Relaxed structures from a DFT study of an N vacancy near the interface of Si3N4 on Si(001)

They can include metastable forms and reference structures, such as a clean host or a free molecule. Learned potentials proposed many of the starting structures, and made any amorphous part.

A periodic cell (H18N71Si163, charge +1), relaxed in r2SCAN:
252
Lattice="11.5491 0 0 0 11.5491 0 0.5542 0.4135 28.1478" pbc="T T T"
N 6.882 3.558 0.011
Si 6.572 8.979 0.039
N 11.413 5.048 0.103
N 6.562 10.667 0.106
H 0.121 6.01 0.29
N 4.057 3.956 0.464
N 4.169 0.247 0.57
Si 9.725 0.475 0.799
Si 9.93 4.58 0.987
Si 9.727 8.487 0.951
Si 2.502 3.477 1.153
Si 5.664 3.817 1.207
Si 2.561 11.533 1.236
Si 2.825 7.731 1.324
Si 5.657 11.435 1.411
Si 5.224 7.844 1.537
Si 9.975 2.38 2.221
Si 2.137 5.671 2.349
Si 9.776 6.409 2.38
Si 5.899 5.819 2.51
Si 9.641 10.211 2.478
Si 6.007 1.932 2.575
Si 2.174 9.643 2.571
Si 2.278 1.813 2.707
Si 5.727 9.687 2.922
Si 8.046 2.159 3.732
Si 0.191 6.053 3.705
Si 0.209 2.145 3.792
Si 7.883 6.05 3.778
Si 0.108 9.877 3.767
Si 3.978 5.768 3.891
Si 7.835 9.842 3.951
Si 4.158 1.926 4.057
Si 3.85 9.727 4.217
Si 0.186 4.101 5.117
Si 7.937 4.073 5.125
Si 0.172 7.918 5.149
Si 0.17 0.214 5.197
Si 7.901 0.259 5.229
Si 7.858 7.881 5.249
Si 4.054 3.919 5.306
Si 3.954 7.693 5.322
Si 4.012 0.112 5.494
Si 9.833 4.042 6.529
Si 9.814 0.16 6.607
Si 2.068 4.012 6.569
Si 6.026 4.013 6.569
Si 2.025 7.827 6.622
Si 5.934 7.821 6.606
Si 9.814 7.841 6.563
Si 2.018 0.181 6.692
Si 6.018 0.165 6.689
Si 9.812 2.127 7.926
Si 2.041 2.129 7.991
Si 5.98 2.123 7.987
Si 2.056 5.908 7.969
Si 5.97 5.912 7.968
Si 9.815 5.929 7.951
Si 2.067 9.744 7.985
Si 5.971 9.734 7.982
Si 9.808 9.746 7.963
Si 4.009 2.121 9.302
Si 7.909 2.116 9.329
Si 4.01 5.923 9.296
Si 7.886 5.917 9.326
Si 4.019 9.742 9.316
Si 7.883 9.708 9.349
Si 11.688 2.114 9.357
Si 11.715 5.896 9.354
Si 11.716 9.711 9.368
Si 4.014 11.699 10.605
Si 7.887 11.694 10.617
Si 11.713 11.689 10.642
Si 3.997 4.032 10.69
Si 7.87 4.03 10.728
Si 4.015 7.81 10.71
Si 11.71 4.016 10.757
Si 7.871 7.788 10.753
Si 11.732 7.777 10.767
Si 5.944 0.177 11.937
Si 9.793 11.626 11.984
Si 2.103 11.712 11.971
Si 2.11 4.028 12.107
Si 5.905 4.032 12.064
Si 9.784 4.015 12.103
Si 9.795 7.732 12.123
Si 2.128 7.788 12.146
Si 5.915 7.78 12.114
Si 9.768 2.006 13.293
Si 5.866 2.07 13.338
Si 5.972 9.819 13.291
Si 2.142 2.054 13.371
Si 9.815 9.704 13.37
Si 2.098 9.819 13.353
Si 2.14 5.87 13.614
Si 5.868 5.861 13.578
Si 9.782 5.857 13.604
Si 7.818 1.937 14.577
Si 11.708 1.993 14.585
Si 4.064 9.976 14.619
Si 7.87 9.666 14.67
Si 11.735 9.754 14.736
Si 4.015 2.112 14.826
Si 7.791 5.74 14.943
Si 11.748 5.872 14.981
Si 4.018 5.846 15.142
Si 4.08 8.145 15.986
Si 7.849 11.611 15.955
Si 11.662 11.713 16.026
Si 11.685 3.755 16.091
Si 7.738 7.779 16.124
Si 7.807 3.64 16.15
Si 11.847 7.919 16.249
Si 4.05 11.771 16.21
Si 4.006 3.693 16.623
Si 9.723 8.286 17.211
H 9.613 9.783 17.177
Si 9.695 0.638 17.273
Si 9.772 3.102 17.286
Si 2.334 8.647 17.445
Si 1.988 11.778 17.429
Si 5.879 8.361 17.474
Si 6.08 11.532 17.491
Si 1.795 3.339 17.704
Si 6.189 2.972 17.803
N 6.008 9.939 18.227
N 1.962 10.223 18.301
N 1.673 1.674 18.491
N 6.468 1.288 18.646
N 2.788 7.36 18.568
H 6.355 6.415 18.724
N 5.651 7.147 18.692
N 9.753 3.939 18.888
N 1.271 4.588 18.886
N 6.562 4.127 19.07
H 11.413 7.28 19.167
H 6.419 9.865 19.158
Si 4.192 6.649 19.412
N 3.982 4.907 19.506
Si 10.119 8.421 19.498
Si 9.846 11.312 19.471
Si 1.387 7.305 19.553
Si 8.178 3.967 19.703
Si 11.283 4.267 19.729
N 10.93 9.929 19.676
Si 1.149 10.17 19.865
Si 0.849 1.454 20.04
N 10.737 1.041 20.1
Si 7.187 0.973 20.302
Si 2.4 4.814 20.295
Si 5.29 3.985 20.373
N 8.394 11.037 20.429
N 1.614 8.721 20.538
N 7.816 2.55 20.73
N 0.606 3.036 20.68
H 10.236 1.602 20.789
N 1.744 6.31 20.833
N 1.567 11.57 20.831
N 9.204 7.937 20.87
H 4.004 10.248 20.854
N 8.345 5.038 21.067
N 10.9 5.135 21.225
N 4.178 7.107 21.17
N 6.001 0.614 21.507
Si 2.605 7.715 21.519
H 6.115 8.481 21.464
Si 8.313 9.528 21.535
H 6.538 5.583 21.574
Si 9.508 6.214 21.636
N 6.599 9.365 21.602
N 5.752 4.963 21.739
N 3.086 4.375 21.846
N 3.977 10.419 21.86
Si 4.997 1.962 22.034
Si 8.337 3.596 22.026
Si 11.296 3.579 22.059
Si 4.291 5.67 22.233
Si 2.687 11.533 22.213
N 3.253 1.637 22.25
Si 5.651 10.636 22.3
N 9.847 2.81 22.376
H 11.61 8.809 22.457
H 11.074 11.557 22.797
Si 2.538 3.106 22.857
N 11.303 8.003 22.991
N 2.418 8.114 23.087
N 0.85 3.067 23.226
N 8.99 9.641 23.164
N 9.237 6.503 23.354
N 8.055 3.847 23.717
N 8.242 0.994 23.837
N 5.476 2.099 23.77
Si 9.81 8.161 23.769
N 2.129 10.898 23.788
N 10.921 11.573 23.803
Si 9.152 2.445 23.914
N 4.213 5.976 23.925
Si 1.101 7.465 23.901
N 6.036 10.87 23.999
N 1.355 5.822 24.09
Si 9.254 11.14 24.169
H 4.423 7.924 24.28
Si 2.678 9.289 24.289
Si 6.597 0.931 24.424
N 3.099 3.546 24.39
Si 8.406 5.382 24.472
H 0.6 5.329 24.562
N 4.311 8.86 24.662
Si 2.824 5.227 24.755
Si 0.828 11.583 24.771
Si 12.013 2.777 24.855
N 7.045 6.333 24.876
Si 5.499 5.669 25.021
N 10.308 2.541 25.086
Si 4.502 2.826 25.059
N 1.398 8.482 25.28
Si 5.562 9.801 25.286
N 1.326 1.518 25.531
N 10.092 8.451 25.496
N 5.26 4.169 25.792
N 8.816 10.875 25.832
N 11.97 4.119 25.91
N 9.151 4.952 25.994
N 11.904 10.753 26.134
N 6.591 1.042 26.17
Si 10.326 3.772 26.249
Si 11.663 9.077 26.233
N 3.954 1.754 26.299
N 6.988 8.872 26.26
Si 8.82 9.261 26.33
Si 6.774 7.109 26.439
N 2.825 5.366 26.491
N 4.754 10.605 26.52
N 5.198 6.551 26.565
Si 2.339 1.741 26.94
Si 8.014 0.422 27.021
Si 5.057 0.658 26.998
H 4.053 10.063 27.008
Si 4.456 5.089 27.075
Si 1.436 4.599 27.176
H 10.245 3.288 27.623
Si 8.602 5.121 27.675
N 7.8 6.615 27.679
Si 12.015 11.101 27.818
N 9.056 1.348 27.89
N 2.083 3.201 27.938
H 2.994 8.321 28.041
N 8.854 9.031 28.038
N 11.607 9.266 27.999
N 2.058 11.902 27.985
H 7.783 3.006 28.11
H 8.392 7.345 28.064

A periodic cell (H18N71Si163, charge +3), relaxed in r2SCAN:
252
Lattice="11.5491 0 0 0 11.5491 0 0.5542 0.4135 28.1478" pbc="T T T"
N 6.893 3.566 0.018
Si 6.572 8.986 0.021
N 11.436 5.033 0.131
N 6.582 10.677 0.118
H 0.096 6.018 0.251
N 4.062 3.946 0.466
N 4.176 0.246 0.576
Si 9.739 0.456 0.794
Si 9.729 8.487 0.929
Si 9.94 4.57 0.979
Si 2.509 3.462 1.144
Si 5.669 3.819 1.205
Si 2.568 11.537 1.231
Si 2.825 7.736 1.324
Si 5.665 11.437 1.409
Si 5.227 7.853 1.53
Si 9.972 2.371 2.242
Si 2.142 5.676 2.357
Si 9.773 6.411 2.391
Si 5.896 5.826 2.508
Si 9.643 10.188 2.499
Si 6.012 1.937 2.582
Si 2.171 9.64 2.582
Si 2.283 1.817 2.721
Si 5.727 9.683 2.928
Si 8.048 2.158 3.743
Si 0.193 6.042 3.701
Si 0.217 2.14 3.799
Si 7.883 6.049 3.778
Si 0.105 9.876 3.771
Si 3.983 5.766 3.895
Si 7.827 9.848 3.959
Si 4.166 1.926 4.061
Si 3.847 9.738 4.22
Si 0.184 4.104 5.132
Si 7.935 4.077 5.134
Si 0.168 0.215 5.211
Si 7.904 0.264 5.243
Si 0.167 7.917 5.159
Si 4.053 3.921 5.316
Si 3.963 7.691 5.328
Si 7.857 7.882 5.258
Si 4.014 0.112 5.506
Si 9.834 4.039 6.536
Si 9.813 0.16 6.617
Si 2.071 4.009 6.578
Si 6.03 4.012 6.575
Si 2.025 7.832 6.621
Si 5.936 7.823 6.614
Si 9.809 7.842 6.568
Si 2.018 0.182 6.698
Si 6.02 0.164 6.695
Si 9.81 2.127 7.937
Si 2.039 2.128 7.999
Si 5.978 2.12 7.992
Si 2.057 5.911 7.972
Si 5.965 5.909 7.974
Si 9.811 5.93 7.958
Si 2.069 9.75 7.99
Si 5.973 9.737 7.99
Si 9.809 9.751 7.971
Si 4.01 2.12 9.304
Si 7.907 2.115 9.332
Si 4.01 5.926 9.298
Si 7.886 5.917 9.329
Si 4.02 9.737 9.318
Si 11.687 2.113 9.361
Si 11.712 5.9 9.354
Si 7.884 9.705 9.353
Si 11.714 9.708 9.37
Si 4.013 11.697 10.602
Si 7.884 11.694 10.618
Si 11.715 11.69 10.642
Si 3.992 4.031 10.686
Si 7.863 4.026 10.727
Si 4.013 7.81 10.71
Si 11.709 4.018 10.754
Si 7.868 7.788 10.754
Si 11.734 7.783 10.767
Si 5.941 11.722 11.937
Si 9.793 11.623 11.982
Si 2.104 11.709 11.969
Si 2.109 4.03 12.103
Si 5.901 4.033 12.062
Si 9.782 4.015 12.1
Si 9.795 7.73 12.122
Si 2.13 7.786 12.145
Si 5.912 7.776 12.113
Si 9.765 2.006 13.288
Si 5.859 2.068 13.331
Si 2.095 9.817 13.349
Si 5.97 9.813 13.286
Si 2.14 2.055 13.361
Si 9.814 9.706 13.364
Si 2.139 5.871 13.61
Si 5.864 5.859 13.574
Si 9.779 5.857 13.599
Si 7.812 1.935 14.575
Si 11.711 1.992 14.583
Si 4.061 9.972 14.619
Si 7.866 9.661 14.668
Si 11.734 9.751 14.732
Si 4.011 2.114 14.825
Si 7.788 5.737 14.94
Si 11.749 5.87 14.976
Si 4.016 5.843 15.142
Si 7.852 11.607 15.948
Si 4.081 8.139 15.982
Si 11.657 11.712 16.019
Si 7.805 3.639 16.145
Si 11.682 3.757 16.085
Si 7.742 7.775 16.119
Si 11.848 7.919 16.239
Si 4.051 11.77 16.201
Si 4.004 3.697 16.622
Si 9.726 8.287 17.209
H 9.608 9.783 17.163
Si 9.696 0.639 17.271
Si 9.77 3.104 17.284
Si 2.337 8.644 17.442
Si 1.989 11.778 17.43
Si 5.88 8.355 17.472
Si 6.082 11.529 17.494
Si 1.792 3.341 17.704
Si 6.188 2.97 17.805
N 6.014 9.935 18.22
N 1.961 10.22 18.293
N 1.671 1.674 18.482
N 6.468 1.288 18.64
N 2.778 7.355 18.561
H 6.353 6.416 18.732
N 5.642 7.141 18.682
N 9.751 3.938 18.882
N 1.265 4.589 18.879
N 6.559 4.125 19.067
H 11.416 7.281 19.158
H 6.362 9.858 19.176
Si 4.185 6.642 19.409
N 3.976 4.899 19.504
Si 10.121 8.426 19.496
Si 9.849 11.315 19.473
Si 1.383 7.301 19.558
Si 8.176 3.969 19.701
Si 11.28 4.268 19.726
N 10.933 9.933 19.67
Si 1.151 10.17 19.865
Si 0.853 1.456 20.041
N 10.74 1.048 20.094
Si 7.19 0.974 20.305
Si 2.394 4.806 20.299
Si 5.286 3.982 20.374
N 8.397 11.042 20.428
N 1.615 8.72 20.536
N 7.816 2.551 20.728
N 0.615 3.041 20.68
H 10.234 1.614 20.776
N 1.743 6.306 20.835
N 1.571 11.571 20.827
N 9.208 7.941 20.865
H 4 10.236 20.859
N 8.344 5.041 21.063
N 10.899 5.136 21.221
N 4.178 7.103 21.166
N 6.001 0.615 21.506
Si 2.608 7.712 21.517
H 6.12 8.477 21.482
Si 8.313 9.531 21.531
H 6.535 5.584 21.568
Si 9.508 6.217 21.629
N 6.599 9.369 21.593
N 5.753 4.961 21.738
N 3.086 4.375 21.85
N 3.977 10.417 21.863
Si 4.996 1.963 22.03
Si 8.336 3.6 22.023
Si 11.298 3.582 22.059
Si 4.292 5.668 22.233
Si 2.688 11.533 22.211
N 3.253 1.637 22.253
Si 5.651 10.637 22.297
N 9.848 2.814 22.375
H 11.614 8.804 22.447
H 11.078 11.563 22.797
Si 2.537 3.105 22.86
N 11.305 8.003 22.988
N 2.422 8.109 23.087
N 0.847 3.07 23.231
N 8.99 9.643 23.162
N 9.234 6.507 23.348
N 8.055 3.852 23.717
N 8.242 0.996 23.836
N 5.477 2.101 23.77
Si 9.811 8.163 23.76
N 2.13 10.898 23.788
N 10.922 11.579 23.803
Si 9.151 2.449 23.91
N 4.214 5.976 23.927
Si 1.102 7.462 23.896
N 6.036 10.872 23.999
N 1.354 5.82 24.094
Si 9.256 11.143 24.161
H 4.421 7.925 24.292
Si 2.678 9.288 24.283
Si 6.599 0.933 24.418
N 3.097 3.544 24.396
Si 8.404 5.391 24.463
H 0.594 5.327 24.556
N 4.308 8.862 24.671
Si 2.824 5.226 24.753
Si 0.829 11.581 24.767
Si 12.008 2.775 24.857
N 7.044 6.34 24.88
Si 5.5 5.67 25.02
N 10.301 2.542 25.092
Si 4.505 2.827 25.055
N 1.399 8.479 25.277
Si 5.56 9.806 25.283
N 1.323 1.517 25.535
N 10.093 8.45 25.492
N 5.265 4.167 25.794
N 8.825 10.88 25.832
N 11.965 4.113 25.924
N 9.151 4.966 25.992
N 11.908 10.749 26.134
N 6.599 1.044 26.173
Si 10.317 3.779 26.245
Si 11.664 9.073 26.221
N 3.96 1.754 26.302
N 6.992 8.877 26.267
Si 8.825 9.264 26.321
Si 6.773 7.111 26.44
N 2.827 5.361 26.495
N 4.773 10.602 26.538
N 5.2 6.55 26.574
Si 2.343 1.738 26.931
Si 8.024 0.425 27.012
Si 5.066 0.661 26.994
H 4.039 10.075 26.992
Si 4.46 5.085 27.071
Si 1.443 4.592 27.177
H 10.204 3.312 27.631
Si 8.602 5.134 27.665
N 7.795 6.623 27.69
Si 12.028 11.087 27.812
N 9.07 1.342 27.902
N 2.088 3.193 27.943
H 2.985 8.321 28.044
N 8.859 9.038 28.035
N 11.616 9.257 27.996
N 2.061 11.903 27.991
H 7.778 3.011 28.094
H 8.396 7.354 28.062

A periodic cell (H18N71Si163, charge +3), relaxed in r2SCAN:
252
Lattice="11.5491 0 0 0 11.5491 0 0.5542 0.4135 28.1478" pbc="T T T"
N 6.863 3.546 0.026
Si 6.575 8.961 0.035
N 11.413 5.027 0.103
N 6.579 10.65 0.136
H 0.086 6.006 0.242
N 4.036 3.952 0.47
N 4.164 0.207 0.582
Si 9.736 0.446 0.8
Si 9.731 8.468 0.948
Si 9.929 4.556 0.973
Si 2.48 3.465 1.141
Si 5.642 3.81 1.212
Si 2.554 11.526 1.241
Si 2.814 7.737 1.325
Si 5.657 11.418 1.419
Si 5.215 7.844 1.537
Si 9.968 2.368 2.236
Si 2.125 5.678 2.353
Si 9.768 6.395 2.384
Si 5.884 5.819 2.51
Si 9.636 10.187 2.496
Si 5.995 1.929 2.582
Si 2.158 9.637 2.59
Si 2.271 1.818 2.716
Si 5.718 9.673 2.938
Si 8.036 2.167 3.733
Si 0.183 6.054 3.701
Si 0.208 2.152 3.796
Si 7.873 6.056 3.772
Si 0.094 9.888 3.773
Si 3.967 5.775 3.892
Si 7.82 9.858 3.958
Si 4.151 1.938 4.059
Si 3.836 9.748 4.223
Si 0.177 4.117 5.126
Si 7.926 4.087 5.125
Si 0.16 0.231 5.205
Si 7.894 0.279 5.235
Si 0.159 7.93 5.154
Si 4.043 3.933 5.314
Si 3.955 7.699 5.325
Si 7.851 7.891 5.25
Si 4.003 0.126 5.504
Si 9.824 4.062 6.524
Si 9.804 0.187 6.606
Si 2.062 4.037 6.573
Si 6.021 4.035 6.566
Si 5.93 7.847 6.605
Si 2.017 7.86 6.613
Si 9.801 7.867 6.559
Si 2.008 0.211 6.692
Si 6.012 0.191 6.687
Si 9.805 2.154 7.924
Si 9.803 5.956 7.942
Si 5.971 2.147 7.984
Si 2.032 2.157 7.992
Si 2.051 5.941 7.963
Si 5.959 5.934 7.965
Si 2.064 9.78 7.978
Si 5.968 9.764 7.979
Si 9.801 9.78 7.955
Si 4.003 2.159 9.294
Si 7.902 2.153 9.318
Si 11.701 5.946 9.338
Si 4.003 5.968 9.287
Si 7.882 5.955 9.315
Si 7.88 9.743 9.34
Si 4.014 9.778 9.304
Si 11.706 9.751 9.35
Si 11.678 2.156 9.35
Si 4.008 0.188 10.589
Si 7.882 0.185 10.602
Si 11.71 0.182 10.623
Si 3.988 4.074 10.673
Si 7.869 4.066 10.711
Si 11.706 4.067 10.736
Si 7.864 7.828 10.737
Si 11.718 7.833 10.745
Si 4.007 7.855 10.695
Si 5.938 0.224 11.918
Si 2.095 0.205 11.951
Si 5.905 4.092 12.035
Si 9.791 11.672 11.964
Si 2.101 4.087 12.085
Si 9.786 4.077 12.088
Si 2.111 7.835 12.114
Si 5.91 7.834 12.094
Si 9.786 7.795 12.11
Si 2.13 2.108 13.334
Si 5.869 2.129 13.298
Si 9.792 2.06 13.259
Si 2.062 9.857 13.322
Si 5.971 9.87 13.272
Si 9.784 9.77 13.359
Si 5.875 5.918 13.546
Si 2.128 5.936 13.585
Si 9.793 5.926 13.584
Si 7.835 2.023 14.525
Si 11.719 2.021 14.586
Si 4.037 10.015 14.567
Si 7.845 9.758 14.69
Si 11.704 9.771 14.716
Si 4.009 2.198 14.773
Si 7.8 5.863 14.913
Si 11.756 5.923 14.977
Si 4.016 5.93 15.091
Si 7.828 11.739 15.946
Si 4.126 8.208 15.961
Si 11.629 11.724 16.009
Si 3.995 0.28 16.1
Si 7.866 3.756 16.058
Si 11.696 3.793 16.083
Si 7.772 7.88 16.146
Si 11.844 7.968 16.242
Si 3.971 3.825 16.534
H 9.621 9.789 17.134
Si 9.682 0.681 17.287
Si 9.781 3.154 17.282
Si 9.748 8.299 17.306
Si 2.377 8.648 17.398
Si 5.977 11.71 17.406
Si 1.988 11.773 17.393
Si 5.9 8.527 17.469
Si 6.141 3.263 17.594
Si 1.793 3.307 17.708
N 6.052 10.138 18.189
N 2.122 10.227 18.244
N 1.631 1.636 18.469
N 6.164 1.602 18.467
N 2.797 7.379 18.536
N 5.662 7.347 18.724
N 9.789 3.99 18.88
N 6.643 4.342 18.919
N 1.324 4.521 18.919
H 6.447 6.722 18.877
H 11.603 7.169 18.911
H 6.8 10.109 18.895
N 4.024 4.999 19.427
Si 4.207 6.754 19.387
N 11.153 9.884 19.45
Si 9.948 11.152 19.397
Si 1.382 7.302 19.538
Si 9.835 8.714 19.608
Si 8.216 4.106 19.666
Si 11.325 4.25 19.749
Si 1.269 10.127 19.786
Si 0.788 1.367 20.039
N 8.762 10.084 20.104
N 10.681 0.867 20.231
Si 6.321 1.817 20.201
Si 5.364 4.146 20.166
Si 2.463 4.85 20.249
H 10.065 1.649 20.42
N 1.692 8.709 20.532
N 7.732 2.689 20.642
N 0.514 2.929 20.65
N 1.775 6.3 20.82
H 4.024 10.246 20.841
N 1.611 11.532 20.788
N 9.305 7.777 20.985
H 6.163 8.76 20.971
N 8.379 5.087 21.089
N 4.205 7.085 21.17
N 10.948 5.071 21.259
N 5.913 0.682 21.461
Si 2.632 7.688 21.517
H 6.578 5.495 21.615
Si 8.376 9.243 21.591
N 5.758 4.891 21.677
Si 9.607 6.173 21.682
N 6.64 9.293 21.698
N 3.12 4.305 21.777
N 4.011 10.407 21.851
Si 11.247 3.49 22.034
Si 8.29 3.627 22.007
Si 4.314 5.631 22.198
Si 2.663 11.463 22.198
N 3.199 1.596 22.312
Si 4.892 1.793 22.285
Si 5.699 10.601 22.279
N 9.769 2.786 22.352
H 11.614 8.765 22.46
Si 2.495 3.107 22.843
H 11.047 11.574 22.793
N 11.328 7.975 23.027
N 2.446 8.079 23.093
N 0.816 3.032 23.212
N 8.982 9.554 23.225
N 9.304 6.431 23.417
N 8 3.828 23.714
N 8.235 0.954 23.847
Si 9.842 8.095 23.819
N 2.127 10.854 23.785
N 10.914 11.537 23.804
N 5.461 2.054 23.869
Si 9.113 2.429 23.89
N 4.235 5.921 23.895
Si 1.13 7.433 23.905
N 6.056 10.86 23.981
N 1.377 5.785 24.062
H 4.478 7.942 24.191
Si 9.254 11.091 24.172
Si 2.695 9.249 24.295
N 3.088 3.522 24.376
Si 6.627 0.888 24.474
H 0.606 5.278 24.487
Si 8.402 5.35 24.482
Si 2.834 5.206 24.74
N 4.335 8.834 24.655
Si 11.984 2.744 24.843
Si 0.823 11.545 24.764
N 7.045 6.315 24.882
Si 5.5 5.652 25.019
N 10.276 2.526 25.066
Si 4.463 2.818 25.115
N 1.43 8.437 25.301
Si 5.58 9.78 25.27
N 1.306 1.491 25.53
N 10.119 8.408 25.542
N 5.245 4.156 25.81
N 11.951 4.091 25.898
N 8.83 10.852 25.851
N 9.121 4.909 26.012
N 11.922 10.712 26.138
N 6.596 1.011 26.205
Si 10.307 3.743 26.243
Si 11.689 9.034 26.244
N 3.935 1.732 26.333
N 7 8.858 26.268
Si 8.841 9.235 26.342
Si 6.772 7.094 26.437
N 2.816 5.348 26.48
N 4.764 10.581 26.508
N 5.191 6.544 26.563
Si 2.309 1.72 26.945
Si 5.048 0.628 27.008
H 4.051 10.032 26.971
Si 8.03 11.943 27.039
Si 4.442 5.091 27.077
Si 1.421 4.582 27.154
H 10.242 3.28 27.632
Si 8.583 5.102 27.677
N 7.787 6.6 27.69
Si 12.017 11.065 27.818
N 9.063 1.333 27.911
N 2.062 3.188 27.935
H 2.981 8.328 28.044
N 11.623 9.24 28.017
N 2.044 11.889 28.003
H 7.747 2.991 28.108
H 8.387 7.326 28.071
N 8.858 9.012 28.054
